Relaxed structures from a DFT study of the Σ5 (430)/(100)[001] asymmetric tilt grain boundary in diamond-cubic Ge

They can include metastable forms and reference structures, such as a clean host or a free molecule. Learned potentials proposed many of the starting structures, and made any amorphous part.

One form of the boundary (Ge114), relaxed in r2SCAN:
114
Lattice="5.6767 0 -0.0002 2.8383 14.1917 -0.0009 1.2202 -3.2387 32.5513" pbc="T T T"
Ge 2.132 0.993 0.122
Ge 3.55 2.987 0.367
Ge 2.139 4.963 0.76
Ge 3.552 6.955 1.005
Ge 2.121 8.946 1.224
Ge 3.529 10.918 1.613
Ge 7.798 12.912 1.867
Ge 0.723 0.701 2.109
Ge 4.991 2.696 2.329
Ge 6.389 4.674 2.75
Ge 4.98 6.672 3.003
Ge 6.367 8.694 3.195
Ge 4.93 10.642 3.621
Ge 6.364 12.613 3.851
Ge 2.134 0.439 4.105
Ge 3.584 2.436 4.295
Ge 2.147 4.38 4.743
Ge 3.541 6.384 4.985
Ge 2.118 8.382 5.136
Ge 3.571 10.307 5.684
Ge 7.771 12.269 5.844
Ge 0.614 0.07 6.01
Ge 4.969 2.089 6.277
Ge 1.205 3.552 6.881
Ge 6.442 8.23 7.141
Ge 4.548 6.576 7.226
Ge 5.085 10.175 7.725
Ge 3.09 2.195 7.895
Ge 6.391 12.245 7.885
Ge 2.027 -0.004 7.974
Ge 5.639 4.836 8.541
Ge 2.675 7.553 8.572
Ge 4.149 3.339 9.815
Ge 4.064 9.145 9.788
Ge 7.047 6.137 10.021
Ge 0.823 -0.091 10.094
Ge 7.451 12.405 10.097
Ge 5.532 1.872 11.249
Ge 5.556 7.686 11.224
Ge 2.765 10.524 11.328
Ge 2.772 4.694 11.358
Ge 2.723 -0.916 11.45
Ge 6.984 3.274 12.71
Ge 4.179 6.217 12.684
Ge 6.989 9.057 12.69
Ge 4.1 0.585 12.793
Ge 4.215 11.799 12.84
Ge 5.569 -0.893 14.131
Ge 5.584 4.77 14.09
Ge 2.733 7.605 14.108
Ge 2.708 1.957 14.23
Ge 5.617 10.39 14.221
Ge 7.002 6.161 15.534
Ge 1.288 0.504 15.589
Ge 4.157 3.413 15.571
Ge 4.163 8.975 15.578
Ge 7.015 11.874 15.573
Ge 2.719 -0.922 16.978
Ge 5.571 1.976 16.973
Ge 2.732 4.791 17.017
Ge 5.578 7.538 16.98
Ge 8.446 10.448 16.962
Ge 4.118 0.561 18.33
Ge 7.026 8.994 18.321
Ge 7.002 3.346 18.444
Ge 4.166 11.844 18.421
Ge 4.15 6.181 18.461
Ge 5.52 -0.848 19.711
Ge 2.75 7.677 19.842
Ge 5.634 10.366 19.758
Ge 2.745 1.895 19.861
Ge 5.556 4.734 19.867
Ge 7.011 11.867 21.101
Ge 6.969 0.427 21.223
Ge 6.962 6.257 21.193
Ge 4.178 3.265 21.328
Ge 4.202 9.079 21.302
Ge 2.284 -1.454 22.454
Ge 2.687 4.814 22.53
Ge 8.911 11.042 22.458
Ge 5.586 7.612 22.736
Ge 5.67 1.806 22.763
Ge 7.059 3.398 23.979
Ge 4.096 6.115 24.01
Ge 7.707 10.955 24.577
Ge 3.343 -1.294 24.666
Ge 6.645 8.756 24.656
Ge 4.649 0.776 24.826
Ge 5.187 4.375 25.325
Ge 3.292 2.721 25.41
Ge 8.53 7.399 25.671
Ge 4.765 8.862 26.274
Ge 9.12 10.881 26.541
Ge 1.963 -1.318 26.707
Ge 6.163 0.644 26.867
Ge 7.616 2.57 27.415
Ge 6.193 4.567 27.566
Ge 7.587 6.571 27.808
Ge 6.15 8.515 28.256
Ge 7.601 10.512 28.447
Ge 3.37 -1.662 28.7
Ge 4.804 0.31 28.93
Ge 3.367 2.257 29.356
Ge 4.754 4.279 29.548
Ge 3.346 6.277 29.801
Ge 4.743 8.255 30.222
Ge 9.011 10.25 30.442
Ge 1.936 -1.961 30.684
Ge 6.205 0.033 30.938
Ge 7.614 2.005 31.327
Ge 6.182 3.996 31.546
Ge 7.595 5.988 31.791
Ge 6.184 7.964 32.184
Ge 7.602 9.958 32.429
